Relaxed structures from a DFT study of iPrOH adsorbed on Si0.5Ge0.5(100)-(2×1), with one Cl on each dimer atom

They can include metastable forms and reference structures, such as a clean host or a free molecule. Learned potentials proposed many of the starting structures, and made any amorphous part.

A slab (C3Cl8Ge28H24OSi28), relaxed in r2SCAN+rVV10 with the first 32 atoms held:
92
Lattice="11.0667 0 0 0 11.0667 0 0 0 32" pbc="T T F"
H 3.596 0.844 5.008
H 9.13 0.837 5.006
H 4.705 1.918 5.013
H 10.255 1.961 5.027
H 0.814 3.579 5.035
H 6.37 3.603 5.013
H 1.926 4.693 5.019
H 7.489 4.716 5.039
H 9.122 6.337 5.039
H 3.593 6.367 5
H 4.722 7.495 5.027
H 10.248 7.492 5.04
H 0.82 9.111 5.042
H 6.348 9.117 5.04
H 1.931 10.231 5.012
H 7.464 10.232 5.009
Ge 2.767 0 5.954
Ge 8.3 0 5.954
Si 0 2.767 5.954
Ge 5.533 2.767 5.954
Ge 2.767 5.533 5.954
Si 8.3 5.533 5.954
Si 0 8.3 5.954
Si 5.533 8.3 5.954
Si 1.383 1.383 7.337
Ge 6.917 1.383 7.337
Si 4.15 4.15 7.337
Ge 9.683 4.15 7.337
Si 1.383 6.917 7.337
Si 6.917 6.917 7.337
Ge 4.15 9.683 7.337
Ge 9.683 9.683 7.337
Si 2.73 2.804 8.669
Si 0.052 5.511 8.694
Ge 5.539 5.528 8.721
Ge 2.756 8.274 8.733
Si 8.256 8.307 8.678
Si 5.545 11.052 8.711
Ge 11.061 0.046 8.754
Ge 8.327 2.745 8.783
Ge 4.12 1.388 9.996
Ge 9.662 6.901 9.969
Si 1.395 9.697 10.04
Si 1.374 4.125 10.12
Si 6.932 4.157 10.076
Si 9.708 1.402 10.22
Ge 4.166 6.917 10.213
Ge 6.903 9.671 10.157
Ge 11.053 8.32 11.348
Ge 5.536 2.771 11.408
Si 8.288 5.553 11.357
Si 2.758 11.048 11.352
Ge 8.326 0.003 11.626
Si 0.043 2.762 11.558
Ge 2.742 5.478 11.602
Si 5.536 8.313 11.626
Si 1.448 1.29 12.807
Ge 9.671 4.246 12.834
Si 6.977 6.852 12.832
Si 4.098 9.786 12.825
Ge 1.301 6.968 12.897
Si 9.775 9.629 12.878
Ge 6.827 1.412 12.983
Ge 4.22 4.09 12.986
Ge 7.793 3.354 14.115
Si 6.048 5.125 14.139
Si 10.559 6.05 14.131
Ge 8.822 7.783 14.076
Ge 2.248 8.88 14.072
Si 0.482 10.603 14.059
Si 5.002 0.416 14.178
Ge 3.245 2.172 14.157
Cl 5.522 10.59 15.944
Cl 11.028 0.003 15.986
Cl 2.283 2.751 16.006
Cl 5.596 5.848 15.999
Cl 8.55 2.911 16.121
Cl 11.018 5.609 16.075
Cl 8.345 8.301 16.124
Cl 2.688 8.37 16.131
O 5.418 2.625 16.629
H 6.357 2.848 16.674
H 4.162 1.666 17.89
C 5.001 2.361 17.986
H 3.762 4.13 18.049
H 6.483 0.805 18.274
C 4.527 3.642 18.651
C 6.122 1.705 18.771
H 5.363 4.335 18.776
H 6.962 2.398 18.884
H 4.112 3.428 19.639
H 5.779 1.435 19.772

A slab (C3Cl8Ge28H24OSi28), relaxed in r2SCAN+rVV10 with the first 32 atoms held:
92
Lattice="11.0667 0 0 0 11.0667 0 0 0 32" pbc="T T F"
H 3.596 0.844 5.008
H 9.13 0.837 5.006
H 4.705 1.918 5.013
H 10.255 1.961 5.027
H 0.814 3.579 5.035
H 6.37 3.603 5.013
H 1.926 4.693 5.019
H 7.489 4.716 5.039
H 9.122 6.337 5.039
H 3.593 6.367 5
H 4.722 7.495 5.027
H 10.248 7.492 5.04
H 0.82 9.111 5.042
H 6.348 9.117 5.04
H 1.931 10.231 5.012
H 7.464 10.232 5.009
Ge 2.767 0 5.954
Ge 8.3 0 5.954
Si 0 2.767 5.954
Ge 5.533 2.767 5.954
Ge 2.767 5.533 5.954
Si 8.3 5.533 5.954
Si 0 8.3 5.954
Si 5.533 8.3 5.954
Si 1.383 1.383 7.337
Ge 6.917 1.383 7.337
Si 4.15 4.15 7.337
Ge 9.683 4.15 7.337
Si 1.383 6.917 7.337
Si 6.917 6.917 7.337
Ge 4.15 9.683 7.337
Ge 9.683 9.683 7.337
Si 2.725 2.804 8.668
Si 0.047 5.513 8.697
Ge 5.537 5.533 8.717
Ge 2.752 8.281 8.736
Si 8.258 8.302 8.681
Si 5.545 11.048 8.71
Ge 0.001 0.043 8.757
Ge 8.331 2.743 8.78
Ge 4.112 1.382 9.987
Ge 9.66 6.897 9.985
Si 1.366 4.125 10.12
Si 6.936 4.162 10.061
Si 1.399 9.702 10.06
Si 9.715 1.401 10.216
Ge 4.163 6.922 10.208
Ge 6.905 9.665 10.155
Ge 5.536 2.773 11.367
Si 8.28 5.54 11.372
Ge 11.053 8.32 11.365
Si 2.767 11.057 11.378
Si 0.036 2.765 11.566
Ge 2.728 5.491 11.589
Si 5.537 8.308 11.627
Ge 8.337 11.061 11.612
Si 1.433 1.296 12.829
Si 6.968 6.846 12.843
Si 4.104 9.768 12.846
Ge 6.833 1.415 12.925
Ge 4.218 4.098 12.933
Ge 9.654 4.229 12.86
Ge 1.297 6.965 12.918
Si 9.777 9.633 12.894
Si 5.015 0.446 14.126
Ge 3.269 2.183 14.114
Ge 7.761 3.327 14.126
Si 6.038 5.095 14.121
Si 10.552 6.035 14.147
Ge 8.817 7.778 14.075
Ge 2.249 8.881 14.093
Si 0.481 10.609 14.088
Cl 11.044 0.018 16.011
Cl 5.555 5.62 16.04
Cl 5.503 10.999 16.047
Cl 2.712 2.679 16.143
Cl 11.004 5.545 16.08
Cl 8.22 8.303 16.099
Cl 2.76 8.39 16.135
Cl 8.277 2.848 16.17
H 8.257 0.11 17.489
H 9.503 9.389 18.206
H 7.051 9.321 18.633
C 8.435 10.989 18.559
O 9.624 10.204 18.705
H 9.583 1.726 18.816
C 7.232 10.27 19.146
H 6.33 10.878 19.052
H 7.854 1.908 19.163
C 8.71 1.239 19.253
H 7.402 10.06 20.204
H 8.909 1.067 20.312

A slab (C3Cl8Ge28H24OSi28), relaxed in r2SCAN+rVV10 with the first 32 atoms held:
92
Lattice="11.0667 0 0 0 11.0667 0 0 0 32" pbc="T T F"
H 3.596 0.844 5.008
H 9.13 0.837 5.006
H 4.705 1.918 5.013
H 10.255 1.961 5.027
H 0.814 3.579 5.035
H 6.37 3.603 5.013
H 1.926 4.693 5.019
H 7.489 4.716 5.039
H 9.122 6.337 5.039
H 3.593 6.367 5
H 4.722 7.495 5.027
H 10.248 7.492 5.04
H 0.82 9.111 5.042
H 6.348 9.117 5.04
H 1.931 10.231 5.012
H 7.464 10.232 5.009
Ge 2.767 0 5.954
Ge 8.3 0 5.954
Si 0 2.767 5.954
Ge 5.533 2.767 5.954
Ge 2.767 5.533 5.954
Si 8.3 5.533 5.954
Si 0 8.3 5.954
Si 5.533 8.3 5.954
Si 1.383 1.383 7.337
Ge 6.917 1.383 7.337
Si 4.15 4.15 7.337
Ge 9.683 4.15 7.337
Si 1.383 6.917 7.337
Si 6.917 6.917 7.337
Ge 4.15 9.683 7.337
Ge 9.683 9.683 7.337
Si 2.725 2.804 8.667
Si 0.046 5.514 8.697
Ge 5.537 5.533 8.717
Ge 2.753 8.28 8.736
Si 8.259 8.301 8.682
Si 5.546 11.047 8.709
Ge 0.001 0.044 8.757
Ge 8.331 2.744 8.78
Ge 4.114 1.383 9.985
Ge 9.659 6.897 9.987
Si 1.367 4.126 10.119
Si 6.937 4.164 10.063
Si 1.399 9.701 10.059
Si 9.714 1.4 10.216
Ge 4.164 6.923 10.209
Ge 6.905 9.665 10.156
Ge 5.536 2.772 11.368
Si 8.28 5.541 11.377
Ge 11.053 8.321 11.365
Si 2.769 11.056 11.374
Si 0.035 2.767 11.563
Ge 2.729 5.492 11.588
Si 5.539 8.307 11.631
Ge 8.337 11.06 11.614
Si 1.433 1.297 12.82
Si 4.105 9.77 12.846
Ge 6.835 1.416 12.927
Ge 4.224 4.106 12.932
Ge 9.655 4.229 12.861
Si 6.971 6.848 12.851
Ge 1.295 6.964 12.916
Si 9.773 9.629 12.896
Si 5.016 0.447 14.129
Ge 3.272 2.185 14.1
Ge 7.764 3.326 14.13
Si 6.042 5.096 14.131
Si 10.551 6.035 14.147
Ge 8.815 7.78 14.092
Ge 2.249 8.88 14.089
Si 0.482 10.608 14.079
Cl 11.052 0.062 15.996
Cl 2.674 2.678 16.131
Cl 11.022 5.534 16.074
Cl 5.555 5.573 16.054
Cl 8.257 8.31 16.113
Cl 2.76 8.393 16.133
Cl 5.488 11.01 16.054
Cl 8.277 2.841 16.172
H 2.793 5.63 17.464
H 3.944 3.794 18.208
C 2.972 5.459 18.537
H 1.49 3.881 18.665
O 4.112 4.608 18.694
H 4.224 7.201 18.729
H 0.87 5.489 19.054
H 2.515 7.488 19.104
C 1.734 4.828 19.153
C 3.334 6.773 19.194
H 1.903 4.633 20.214
H 3.544 6.613 20.253

A slab (C3Cl8Ge28H24OSi28), relaxed in r2SCAN+rVV10 with the first 32 atoms held:
92
Lattice="11.0667 0 0 0 11.0667 0 0 0 32" pbc="T T F"
H 3.596 0.844 5.008
H 9.13 0.837 5.006
H 4.705 1.918 5.013
H 10.255 1.961 5.027
H 0.814 3.579 5.035
H 6.37 3.603 5.013
H 1.926 4.693 5.019
H 7.489 4.716 5.039
H 9.122 6.337 5.039
H 3.593 6.367 5
H 4.722 7.495 5.027
H 10.248 7.492 5.04
H 0.82 9.111 5.042
H 6.348 9.117 5.04
H 1.931 10.231 5.012
H 7.464 10.232 5.009
Ge 2.767 0 5.954
Ge 8.3 0 5.954
Si 0 2.767 5.954
Ge 5.533 2.767 5.954
Ge 2.767 5.533 5.954
Si 8.3 5.533 5.954
Si 0 8.3 5.954
Si 5.533 8.3 5.954
Si 1.383 1.383 7.337
Ge 6.917 1.383 7.337
Si 4.15 4.15 7.337
Ge 9.683 4.15 7.337
Si 1.383 6.917 7.337
Si 6.917 6.917 7.337
Ge 4.15 9.683 7.337
Ge 9.683 9.683 7.337
Si 2.723 2.81 8.665
Si 0.046 5.518 8.698
Ge 5.529 5.536 8.715
Ge 2.749 8.282 8.738
Si 8.263 8.301 8.683
Si 5.551 11.045 8.707
Ge 0.003 0.038 8.761
Ge 8.334 2.736 8.777
Ge 4.117 1.385 9.969
Si 6.932 4.158 10.041
Ge 9.665 6.902 9.996
Si 1.364 4.133 10.121
Si 1.395 9.694 10.075
Si 9.716 1.393 10.22
Ge 4.156 6.926 10.214
Ge 6.911 9.664 10.158
Si 8.268 5.532 11.349
Si 2.778 -0.001 11.36
Ge 5.537 2.772 11.351
Ge 11.053 8.317 11.405
Si 0.031 2.772 11.559
Ge 2.715 5.503 11.603
Si 5.544 8.305 11.627
Ge 8.347 11.047 11.627
Si 1.439 1.301 12.803
Ge 9.648 4.247 12.837
Si 6.982 6.838 12.828
Si 4.117 9.785 12.829
Ge 6.837 1.419 12.91
Ge 4.22 4.101 12.912
Si 9.772 9.619 12.944
Ge 1.287 6.961 12.978
Si 5.017 0.467 14.117
Ge 3.271 2.192 14.093
Ge 7.762 3.328 14.111
Si 6.038 5.089 14.102
Ge 8.791 7.766 14.131
Ge 2.27 8.909 14.084
Si 0.483 10.644 14.094
Si 10.538 6.001 14.202
Cl 11.064 0.325 15.937
Cl 11.036 5.107 15.973
Cl 5.531 5.565 16.029
Cl 7.824 8.381 15.967
Cl 5.481 0.035 16.062
Cl 2.788 2.69 16.144
Cl 3.015 8.447 16.092
Cl 8.203 2.827 16.171
O 10.954 8.202 16.618
H 0.83 8.406 16.67
H 9.673 7.267 17.873
C 10.516 7.956 17.972
H 9.289 9.734 18.006
H 0.913 6.389 18.298
C 10.044 9.246 18.62
H 10.883 9.935 18.747
C 0.555 7.299 18.779
H 1.399 7.985 18.894
H 9.618 9.043 19.605
H 0.197 7.045 19.778
